Relaxed structures: BaAl2Se2Te2

In BaAl2Se2Te2, one Se atom in 8 was replaced by P or Br. All runs used one cell of 28 atoms, in which the atoms and the lattice relaxed.

BaAl2Se2Te2 (Cccm), relaxed in r2SCAN (VASP):
{"group": "Cccm", "cell": {"a": 6.517, "b": 11.893, "c": 11.923}, "sites": [["Al", "8l", 0.0165, 0.2541, 0.5], ["Ba", "4a", 0, 0, 0.25], ["Se", "8k", 0.25, 0.25, 0.344], ["Te", "8l", 0.2464, 0.0837, 0]]}

P substituting for Se in BaAl2Se2Te2 (Cccm), 1 in 8, spin-polarized, relaxed in r2SCAN (VASP):
28
Lattice="-6.5194 -0.0272 0 -3.2358 5.8932 0 0 0 -23.9068" pbc="T T T"
Te -1.635 0.972 -23.894
Te -8.12 4.894 -23.894
P -4.878 2.933 -22.09
Ba 0 0 -20.886
Se -1.618 2.947 -19.784
Te -4.901 0.958 -17.923
Al -3.14 2.886 -17.927
Al -6.616 2.98 -17.927
Te -4.854 4.908 -17.923
Se -1.618 2.947 -16.066
Ba 0 0 -14.939
Se -4.878 2.933 -13.813
Te -1.596 0.973 -11.951
Al -3.357 2.896 -11.951
Al -6.398 2.97 -11.951
Te -8.159 4.893 -11.951
Se -4.878 2.933 -10.091
Ba 0 0 -8.959
Se -1.618 2.947 -7.835
Te -4.904 0.957 -5.978
Al -3.142 2.884 -5.975
Al -6.614 2.982 -5.975
Te -4.851 4.91 -5.978
Se -1.618 2.947 -4.117
Ba 0 0 -2.994
Se -4.878 2.933 -1.911
Al -6.367 2.916 -0.005
Al -3.389 2.95 -0.005

P substituting for Se in BaAl2Se2Te2 (Cccm), 1 in 8, spin-polarized, relaxed in PBEsol (GPAW):
28
Lattice="-6.4808 -0.0201 0 -3.2222 5.687 0 0 0 -23.6604" pbc="T T T"
Te -1.635 0.865 -23.65
Al -6.313 2.816 -23.629
Al -3.39 2.85 -23.629
Te -8.068 4.802 -23.65
P -4.851 2.833 -21.795
Ba 0 0 -20.7
Se -1.611 2.844 -19.634
Al -3.127 2.788 -17.758
Al -6.576 2.878 -17.758
Te -4.872 0.849 -17.748
Te -4.831 4.818 -17.748
Se -1.611 2.844 -15.875
Ba 0 0 -14.795
Se -4.851 2.833 -13.713
Te -1.594 0.86 -11.832
Al -3.337 2.797 -11.831
Al -6.366 2.87 -11.831
Te -8.109 4.807 -11.832
Se -4.851 2.833 -9.949
Ba 0 0 -8.869
Se -1.611 2.844 -7.791
Te -4.874 0.848 -5.913
Al -3.128 2.785 -5.91
Al -6.575 2.881 -5.91
Te -4.829 4.819 -5.913
Se -1.611 2.844 -4.031
Ba 0 0 -2.957
Se -4.851 2.833 -1.916

Br substituting for Se in BaAl2Se2Te2 (Cccm), 1 in 8, relaxed in r2SCAN (VASP):
28
Lattice="-6.5716 -0.0008 0 -3.2846 5.96 0 0 0 -23.7549" pbc="T T T"
Te -1.605 0.895 -23.727
Te -8.251 5.064 -23.727
Br -4.928 2.98 -21.857
Ba 0 0 -20.734
Se -1.642 2.98 -19.668
Te -4.949 1.007 -17.813
Al -3.172 2.931 -17.802
Al -6.685 3.028 -17.802
Te -4.907 4.952 -17.813
Se -1.642 2.98 -15.95
Ba 0 0 -14.828
Se -4.928 2.98 -13.729
Te -1.617 1.007 -11.871
Al -3.396 2.929 -11.871
Al -6.46 3.031 -11.871
Te -8.239 4.952 -11.871
Se -4.928 2.98 -10.019
Ba 0 0 -8.897
Se -1.642 2.98 -7.778
Te -4.95 1.005 -5.932
Al -3.178 2.931 -5.926
Al -6.679 3.028 -5.926
Te -4.906 4.954 -5.932
Se -1.642 2.98 -4.068
Ba 0 0 -2.982
Se -4.928 2.98 -1.888
Al -3.281 2.925 -0.142
Al -6.575 3.034 -0.142

Br substituting for Se in BaAl2Se2Te2 (Cccm), 1 in 8, relaxed in PBEsol (GPAW):
28
Lattice="-6.5162 -0.0045 0 -3.2536 5.7519 0 0 0 -23.5729" pbc="T T T"
Te -1.592 0.795 -23.556
Te -8.178 4.953 -23.556
Br -4.885 2.874 -21.604
Ba 0 0 -20.564
Se -1.627 2.876 -19.551
Te -4.898 0.886 -17.662
Al -3.15 2.831 -17.665
Al -6.619 2.917 -17.665
Te -4.871 4.861 -17.662
Se -1.627 2.876 -15.791
Ba 0 0 -14.713
Se -4.885 2.874 -13.659
Te -1.608 0.892 -11.779
Al -3.362 2.828 -11.78
Al -6.408 2.919 -11.78
Te -8.162 4.856 -11.779
Se -4.885 2.874 -9.905
Ba 0 0 -8.832
Se -1.627 2.876 -7.759
Te -4.9 0.886 -5.897
Al -3.154 2.83 -5.884
Al -6.615 2.918 -5.884
Te -4.87 4.862 -5.897
Se -1.627 2.876 -4.004
Ba 0 0 -2.98
Se -4.885 2.874 -1.942
Al -3.273 2.819 -0.134
Al -6.497 2.928 -0.134

Br substituting for Se in BaAl2Se2Te2 (Cccm), 1 in 8, relaxed in SG4 (VASP):
28
Lattice="-6.4956 -0.0046 0 -3.2432 5.7 0 0 0 -23.5576" pbc="T T T"
Te -1.591 0.77 -23.542
Te -8.148 4.926 -23.542
Br -4.869 2.848 -21.586
Ba 0 0 -20.548
Se -1.622 2.85 -19.543
Te -4.879 0.858 -17.651
Al -3.138 2.812 -17.657
Al -6.601 2.884 -17.657
Te -4.86 4.838 -17.651
Se -1.622 2.85 -15.782
Ba 0 0 -14.703
Se -4.869 2.848 -13.653
Te -1.606 0.864 -11.771
Al -3.355 2.809 -11.773
Al -6.384 2.887 -11.773
Te -8.133 4.831 -11.771
Se -4.869 2.848 -9.896
Ba 0 0 -8.825
Se -1.622 2.85 -7.753
Te -4.881 0.858 -5.892
Al -3.141 2.81 -5.877
Al -6.598 2.885 -5.877
Te -4.858 4.838 -5.892
Se -1.622 2.85 -3.995
Ba 0 0 -2.977
Se -4.869 2.848 -1.949
Al -3.27 2.801 -0.135
Al -6.469 2.895 -0.135
